Relaxed structures from a DFT study of interstitial H near the interface of amorphous HfO2 on amorphous InGa3Zn2O8

They can include metastable forms and reference structures, such as a clean host or a free molecule. Learned potentials proposed many of the starting structures, and made any amorphous part.

A periodic cell (Ga30HHf40In10O160Zn20, charge -1), relaxed in HSE06:
261
Lattice="11 0 0 0 11 0 0 0 25.96" pbc="T T T"
O 6.317 8.412 0.03
Ga 0.884 4.854 0.187
O 0.637 1.321 0.349
Ga 1.838 9.322 0.557
O 4.307 10.983 0.645
O 4.531 5.754 0.745
O 0.629 7.965 0.784
O 3.488 8.461 0.909
Zn 4.761 1.892 0.965
O 10.282 5.834 0.966
In 9.727 2.445 1.072
O 7.713 9.969 1.366
Zn 7.282 0.868 1.731
O 1.844 5.482 1.688
O 7.202 5.862 1.721
Zn 7.098 7.96 1.793
In 9.785 9.832 1.861
O 1.033 10.34 1.926
Ga 1.395 1.282 2.103
Zn 5.71 4.585 2.077
Ga 4.52 9.775 2.079
O 3.149 2.015 2.164
O 6.209 2.623 2.154
Ga 0.531 6.755 2.273
O 0.586 3.008 2.382
In 3.484 6.764 2.433
O 9.065 7.789 2.352
O 9.364 0.881 2.474
O 8.907 3.724 2.55
Ga 8.917 5.61 2.537
Zn 2.634 3.829 2.693
O 5.232 8.081 2.867
O 5.775 0.058 2.991
O 1.732 7.851 3.145
O 4.233 4.909 3.37
O 3.348 10.173 3.449
Zn 7.553 2.889 3.622
O 10.613 5.779 3.559
Zn 4.05 1.016 3.69
Ga 1.526 9.662 3.718
Ga 0.171 4.051 3.875
O 10.292 9.657 3.993
O 1.183 0.752 4.058
O 8.203 6.057 4.3
In 10.099 0.807 4.502
In 9.055 7.965 4.496
Ga 6.755 10.66 4.471
O 1.903 4.248 4.56
Ga 5.452 7.885 4.709
O 7.105 8.896 4.682
O 8.036 0.973 4.938
O 3.48 6.898 4.877
O 10.251 2.965 5.036
O 6.617 3.584 5.099
Ga 3.457 5.055 5.145
O 3.703 1.969 5.267
Ga 7.234 5.207 5.565
O 1.62 9.311 5.568
O 5.919 6.457 5.722
O 5.884 0.256 5.973
In 1.912 1.28 6.001
Ga 2.764 8.033 6.106
Zn 5.079 2.917 6.173
O 4.574 8.711 6.314
O 9.744 7.909 6.447
O 10.822 0.347 6.547
Zn 0.023 9.336 6.669
Ga 7.474 1.121 6.763
Ga 10.443 3.413 6.803
O 4.079 4.546 6.815
Ga 4.74 10.396 7.093
O 1.055 2.661 7.303
O 7.968 5.191 7.276
O 10.549 5.158 7.282
O 3.03 0.03 7.361
Zn 5.662 7.261 7.412
O 6.343 2.334 7.572
O 9.101 2.335 7.587
Ga 9.133 6.626 7.619
O 2.038 7.451 7.683
O 8.33 10.778 7.778
Ga 9.945 0.645 8.206
O 7.421 7.661 8.205
Zn 0.918 5.925 8.276
O 0.4 9.844 8.643
O 5.798 10.393 8.575
In 7.697 3.627 8.713
Ga 4.208 4.708 8.746
Ga 7.461 9.426 8.832
O 4.543 6.702 8.879
Ga 2.196 10.385 8.881
Zn 1.756 2.7 9.018
O 3.763 2.917 9.116
Zn 5.524 1.547 9.168
O 10.206 6.916 9.208
Ga 2.848 7.43 9.414
O 6.001 4.673 9.493
O 3.455 9.214 9.531
O 2.373 5.501 9.57
O 1.951 0.823 9.947
O 9.946 1.01 10.036
Ga 10.726 8.732 10.011
O 7.19 2.094 10.13
O 8.946 9.36 10.104
In 6.351 6.644 10.165
O 6.426 8.836 10.449
O 8.818 4.204 10.474
O 1.352 7.872 10.573
Ga 4.874 9.901 10.626
O 4.818 0.714 10.703
Ga 9.562 5.883 10.69
O 1.146 3.195 10.769
Ga 8.344 0.962 10.996
In 3.361 2.081 11.129
O 8.166 6.905 11.148
Zn 0.538 0.504 11.182
Ga 1.861 4.882 11.391
Zn 7.328 3.496 11.701
O 3.538 4.088 11.676
O 10.989 5.35 11.68
Ga 7.945 8.852 11.657
O 0.093 9.637 11.812
O 5.204 6.608 11.879
In 10.398 3.125 12.136
O 7.662 10.73 12.17
O 4.509 9.368 12.328
O 8.491 2.086 12.505
Ga 1.161 8.078 12.469
Ga 4.791 5.019 12.572
O 2.094 6.358 12.79
O 2.952 1.076 12.858
O 0.164 1.289 12.925
O 6.096 3.848 13.071
Zn 5.703 8.062 13.13
O 7.608 8.285 13.341
O 1.247 3.757 13.384
O 10.615 7.461 13.377
Zn 3.45 10.285 13.534
Zn 10.395 10.446 13.452
O 9.638 4.286 13.752
Hf 0.226 5.562 13.863
O 2.161 8.67 13.989
Hf 7.448 0.845 14.087
Hf 1.849 2.05 14.173
O 4.276 5.3 14.351
Zn 8.993 7.59 14.493
Hf 3.156 6.964 14.691
O 8.894 10.719 14.704
O 4.925 7.917 14.891
O 5.788 1.883 14.95
O 0.315 10.521 15.136
Hf 5.377 3.829 15.205
O 6.183 10.486 15.211
O 8.602 2.16 15.311
O 1.636 5.737 15.332
O 3.061 10.921 15.331
O 3.242 2.908 15.438
O 7.095 4.92 15.639
O 10.041 5.982 15.586
Hf 8.97 4.181 15.732
O 0.734 1.944 15.849
Hf 10.007 0.84 16.1
O 8.028 7.879 16.12
Hf 1.614 9.488 16.167
Hf 4.742 0.594 16.278
Hf 6.183 8.713 16.324
O 2.712 7.714 16.59
O 10.984 8.141 16.788
O 10.996 4.097 16.939
Hf 0.677 6.246 17.051
Hf 1.933 3.083 17.159
O 5.369 3.908 17.21
O 4.653 9.745 17.338
O 5.495 7.135 17.544
O 9.8 10.416 17.537
O 8.479 4.296 17.693
O 6.019 1.015 17.802
O 3.53 1.808 17.831
Hf 9.079 8.476 17.779
O 1.887 10.425 17.802
O 9.625 1.868 17.873
Hf 6.813 5.52 17.868
O 2.173 4.915 18.018
O 7.284 9.504 17.973
Hf 3.824 8.098 18.547
O 1.11 2.113 18.707
O 8.212 6.811 18.709
Hf 10.161 3.668 18.84
Hf 5.302 2.701 18.893
O 10.774 5.795 18.87
O 1.739 7.575 19.016
Hf 9.892 0.442 19.281
Hf 2.537 0.614 19.33
Hf 6.314 10.695 19.368
O 6.147 4.66 19.537
O 10.127 8.45 19.566
O 3.868 6.412 19.713
O 6.928 2.038 19.912
Hf 1.785 5.687 19.928
O 5.236 8.999 19.867
O 4.574 0.88 20.029
O 2.903 9.609 20.069
O 8.894 4.53 20.214
O 8.276 10.653 20.165
O 0.607 10.913 20.15
O 0.672 4.012 20.42
Hf 9.466 6.501 20.424
O 9.783 2.116 20.471
O 4.191 3.404 20.465
Hf 0.95 8.85 20.504
O 2.322 1.645 21.198
Hf 7.641 3.307 21.249
Hf 4.753 5.298 21.227
O 0.425 6.843 21.261
O 8.079 7.74 21.343
Hf 0.509 2.333 21.513
H 6.395 10.202 21.548
Hf 4.293 9.027 21.728
O 2.662 5.593 21.762
Hf 4.2 1.987 22.017
O 6.647 4.92 22.041
O 10.387 9.535 22.02
Hf 8.299 9.634 21.966
O 5.309 7.185 22.059
O 2.337 8.412 22.132
O 9.143 5.714 22.436
O 6.202 2.176 22.544
O 4.196 10.919 22.484
O 4.227 3.978 22.925
Hf 7.256 6.688 22.935
O 8.672 2.854 22.957
Hf 1.645 6.755 23.072
O 0.469 0.957 23.246
O 0.444 3.482 23.151
O 7.383 8.693 23.589
O 8.801 10.782 23.618
Hf 9.636 4.411 23.894
Hf 10.803 10.176 23.862
O 3.188 1.684 24.037
O 0.345 8.19 23.981
O 4.331 8.916 23.998
Hf 7.099 2.213 24.392
O 3.125 6.373 24.416
O 0.337 5.788 24.523
O 5.83 5.972 24.497
Hf 3.97 10.829 24.526
Hf 1.286 2.216 24.649
O 6.094 0.296 24.666
O 8.548 6.46 24.717
Hf 4.157 4.508 24.794
O 1.922 10.245 24.946
O 8.06 3.88 25.132
Hf 7.551 10 25.208
Hf 4.675 7.479 25.334
O 5.427 3.018 25.412
Hf 10.214 7.348 25.411
O 10.689 3.507 25.544
O 2.353 3.834 25.478
O 9.676 9.403 25.606
Zn 7.232 5.462 25.82
O 8.187 1.255 25.91

A periodic cell (Ga30Hf40In10O160Zn20), relaxed in r2SCAN:
260
Lattice="11 0 0 0 11 0 0 0 25.96" pbc="T T T"
Ga 0.882 4.809 0.195
O 0.652 1.292 0.339
Ga 1.842 9.316 0.559
O 4.304 10.97 0.632
O 4.521 5.741 0.748
O 0.621 7.964 0.805
O 3.483 8.448 0.922
Zn 4.773 1.876 0.976
O 10.274 5.79 0.956
In 9.749 2.423 1.088
O 7.691 9.952 1.323
Zn 7.285 0.851 1.716
O 1.848 5.463 1.685
O 7.197 5.861 1.708
Zn 7.094 7.961 1.76
In 9.788 9.812 1.852
O 1.052 10.334 1.929
Ga 1.414 1.267 2.103
O 6.22 2.615 2.137
Zn 5.722 4.569 2.061
Ga 4.529 9.766 2.083
O 3.166 2.004 2.163
Ga 0.541 6.744 2.279
O 9.059 7.772 2.323
O 0.593 3.001 2.365
O 9.35 0.852 2.471
Ga 8.91 5.592 2.531
In 3.491 6.75 2.466
O 8.901 3.706 2.55
Zn 2.66 3.816 2.696
O 5.258 8.072 2.854
O 5.785 0.055 2.982
O 1.733 7.837 3.17
O 4.261 4.882 3.376
O 3.364 10.159 3.462
Zn 7.553 2.862 3.623
O 10.608 5.776 3.56
Zn 4.066 1.003 3.702
Ga 1.528 9.654 3.728
Ga 0.184 4.046 3.873
O 1.194 0.748 4.05
O 10.319 9.636 3.991
O 8.191 6.042 4.286
In 10.105 0.796 4.504
In 9.075 7.941 4.488
Ga 6.764 10.656 4.471
O 1.917 4.243 4.554
Ga 5.478 7.88 4.706
O 7.125 8.891 4.689
O 8.039 0.98 4.931
O 3.495 6.883 4.872
O 10.257 2.959 5.03
O 6.623 3.554 5.106
Ga 3.483 5.032 5.157
O 3.705 1.984 5.253
Ga 7.235 5.185 5.559
O 1.642 9.322 5.585
O 5.924 6.442 5.72
O 5.888 0.256 5.974
In 1.919 1.268 6.006
Ga 2.776 8.02 6.108
Zn 5.085 2.893 6.18
O 4.59 8.701 6.32
O 10.84 0.339 6.545
O 9.755 7.904 6.452
Zn 0.033 9.325 6.669
Ga 7.489 1.122 6.766
Ga 10.452 3.405 6.801
O 4.098 4.528 6.831
Ga 4.752 10.388 7.1
O 1.071 2.672 7.309
O 7.962 5.186 7.278
O 10.551 5.156 7.278
O 3.048 0.04 7.378
Zn 5.669 7.248 7.408
O 6.342 2.328 7.581
O 9.11 2.317 7.58
Ga 9.139 6.619 7.62
O 2.041 7.444 7.69
O 8.344 10.765 7.778
Ga 9.969 0.623 8.219
O 7.425 7.651 8.221
Zn 0.936 5.898 8.267
O 0.396 9.852 8.645
O 5.801 10.397 8.595
In 7.715 3.614 8.704
Ga 4.225 4.686 8.763
Ga 7.471 9.427 8.841
O 4.557 6.679 8.873
Ga 2.204 10.375 8.885
Zn 1.757 2.693 9.027
O 3.774 2.893 9.126
Zn 5.511 1.537 9.17
O 10.221 6.911 9.209
Ga 2.861 7.417 9.423
O 3.472 9.203 9.529
O 6.021 4.643 9.555
O 2.377 5.493 9.579
O 1.955 0.81 9.961
Ga 10.735 8.721 10.011
O 9.958 1.023 10.053
O 7.198 2.071 10.119
O 8.961 9.353 10.113
In 6.365 6.651 10.161
O 8.866 4.179 10.474
O 6.448 8.846 10.47
O 1.359 7.873 10.583
Ga 4.883 9.899 10.63
O 4.85 0.717 10.744
Ga 9.579 5.882 10.687
O 1.161 3.182 10.783
Ga 8.349 0.949 11.008
Zn 0.542 0.491 11.196
In 3.357 2.058 11.155
O 8.178 6.886 11.182
Ga 1.868 4.877 11.395
Zn 7.279 3.491 11.63
O 3.547 4.08 11.676
O 0.002 5.348 11.695
Ga 7.971 8.83 11.677
O 5.144 6.679 11.846
O 0.093 9.637 11.839
In 10.347 3.142 12.08
O 7.732 10.704 12.209
O 4.505 9.365 12.335
O 8.431 2.104 12.515
Ga 4.77 5.078 12.528
Ga 1.158 8.079 12.48
O 2.104 6.36 12.809
O 2.9 1.017 12.878
O 0.098 1.309 12.911
O 6.163 4.011 13.027
Zn 5.701 8.074 13.142
O 1.293 3.76 13.408
O 10.607 7.455 13.396
O 7.599 8.277 13.369
Zn 10.354 10.425 13.459
Zn 3.468 10.26 13.564
O 9.684 4.266 13.781
Hf 0.248 5.563 13.876
O 2.145 8.655 14.023
Hf 7.475 0.845 14.092
Hf 1.76 2.016 14.144
O 4.258 5.306 14.337
Zn 8.957 7.534 14.508
Hf 3.172 6.981 14.719
O 5.831 1.984 14.81
O 8.904 10.689 14.769
O 4.938 7.952 14.923
Hf 5.509 3.939 15.114
O 0.389 10.616 15.088
O 6.131 10.581 15.211
O 8.615 2.162 15.339
O 3.297 2.683 15.439
O 1.656 5.741 15.375
O 3.16 10.766 15.401
O 7.166 5.011 15.598
O 10.042 6.004 15.604
Hf 9.013 4.179 15.757
O 0.704 1.988 15.873
Hf 10.014 0.842 16.13
O 7.955 7.868 16.129
Hf 4.665 0.876 16.155
Hf 1.599 9.49 16.155
Hf 6.165 8.833 16.336
O 2.766 7.762 16.633
O 10.982 8.145 16.762
O 10.961 4.104 16.962
Hf 1.934 3.101 17.149
O 5.36 3.985 17.118
Hf 0.662 6.246 17.076
O 5.481 7.252 17.591
O 4.787 9.879 17.593
O 9.912 10.401 17.552
O 5.993 1.186 17.657
O 8.44 4.295 17.705
Hf 9.099 8.473 17.733
O 3.511 1.86 17.838
Hf 6.805 5.625 17.819
O 1.938 10.378 17.817
O 9.574 1.815 17.935
O 7.403 9.63 17.918
O 2.166 4.932 18.035
Hf 3.769 8.171 18.557
O 1.131 2.146 18.695
O 8.224 6.841 18.698
Hf 5.294 2.821 18.836
Hf 10.113 3.639 18.85
O 10.732 5.803 18.877
O 1.659 7.587 18.995
Hf 6.168 10.745 19.147
Hf 9.73 0.355 19.333
Hf 2.534 0.638 19.296
O 6.029 4.817 19.451
O 10.023 8.58 19.608
O 6.918 2.163 19.825
O 3.819 6.543 19.77
Hf 1.739 5.689 19.943
O 4.58 0.932 19.977
O 5.365 9.14 20.107
O 2.908 9.602 20.076
O 0.534 10.95 20.123
O 8.863 4.522 20.232
O 8.016 10.707 20.337
O 4.164 3.427 20.438
O 0.632 3.992 20.42
Hf 9.436 6.466 20.441
O 9.736 2.076 20.483
Hf 0.921 8.871 20.487
O 2.337 1.586 21.193
Hf 4.744 5.308 21.193
O 0.373 6.842 21.245
Hf 7.661 3.25 21.285
O 8.058 7.676 21.344
Hf 0.508 2.262 21.478
O 2.626 5.572 21.761
Hf 4.214 8.956 21.787
Hf 8.424 9.556 21.938
Hf 4.224 1.973 21.976
O 6.65 4.904 21.989
O 10.429 9.485 22.042
O 5.261 7.146 22.105
O 2.246 8.412 22.134
O 6.229 2.146 22.527
O 9.124 5.683 22.499
O 4.373 10.873 22.453
O 4.24 3.953 22.902
O 8.714 2.753 22.97
Hf 7.205 6.677 22.957
O 0.482 3.431 23.114
Hf 1.606 6.719 23.085
O 0.471 0.919 23.219
O 7.213 8.787 23.429
O 8.836 10.715 23.607
Hf 9.69 4.322 23.848
Hf 10.849 10.147 23.921
O 3.207 1.636 23.974
O 0.342 8.158 24.009
O 4.236 8.888 24.015
Hf 7.108 2.222 24.409
O 3.093 6.345 24.409
O 0.3 5.749 24.517
O 5.8 5.939 24.49
Hf 4.014 10.822 24.52
Hf 1.308 2.165 24.631
O 6.111 0.292 24.674
O 8.433 6.706 24.749
Hf 4.157 4.481 24.775
O 1.908 10.248 24.94
O 8.05 3.955 25.049
Hf 7.551 9.963 25.159
O 5.425 2.995 25.405
Hf 10.196 7.32 25.44
Hf 4.637 7.447 25.355
O 10.696 3.461 25.522
O 2.355 3.796 25.46
O 9.692 9.409 25.616
Zn 7.242 5.509 25.807
O 8.204 1.283 25.897
O 6.3 8.391 25.928
